Relaxed crystal structures

Cd4ZnS5 (R3m), relaxed in HSE06:
{"group": "R3m", "cell": {"a": 4.092, "c": 50.409}, "sites": [["Cd", "3a", 0, 0, 0], ["Cd", "3a", 0, 0, 0.1965], ["Cd", "3a", 0, 0, 0.4018], ["Cd", "3a", 0, 0, 0.5983], ["Zn", "3a", 0, 0, 0.799], ["S", "3a", 0, 0, 0.0504], ["S", "3a", 0, 0, 0.2469], ["S", "3a", 0, 0, 0.4523], ["S", "3a", 0, 0, 0.6486], ["S", "3a", 0, 0, 0.8454]]}

Cd4ZnS5 (I-4), relaxed in HSE06:
{"group": "I-4", "cell": {"a": 9.149, "c": 5.797}, "sites": [["Zn", "2a", 0, 0, 0], ["Cd", "8g", 0.2042, 0.3984, -0.0003], ["S", "2d", 0, 0.5, 0.75], ["S", "8g", 0.0929, 0.1903, 0.2336]]}

ZnBe3Te4 (I-42m), relaxed in HSE06:
{"group": "I-42m", "cell": {"a": 5.767, "c": 11.493}, "sites": [["Zn", "2a", 0, 0, 0], ["Be", "2b", 0, 0, 0.5], ["Be", "4d", 0, 0.5, 0.25], ["Te", "8i", 0.2641, 0.2641, 0.1305]]}

ZnAlAsS (Pca21), relaxed in HSE06:
{"group": "Pca2_1", "cell": {"a": 6.799, "b": 7.806, "c": 6.453}, "sites": [["Al", "4a", 0.075, 0.1297, 0], ["Zn", "4a", 0.0873, 0.6283, 0.0237], ["As", "4a", 0.0871, 0.1291, 0.3772], ["S", "4a", 0.0813, 0.621, 0.3962]]}

Cu2ZnGeTe2S2 (C2), relaxed in HSE06:
{"group": "C2", "cell": {"a": 8.032, "b": 11.248, "c": 5.747, "beta": 134.79}, "sites": [["Cu", "2a", 0, 0, 0], ["Ge", "2a", 0, 0.4853, 0], ["Zn", "2b", 0, 0.2116, 0.5], ["Cu", "2b", 0, 0.7015, 0.5], ["S", "4c", 0.2652, 0.1015, 0.0001], ["Te", "4c", 0.2358, 0.8537, 0.4871]]}
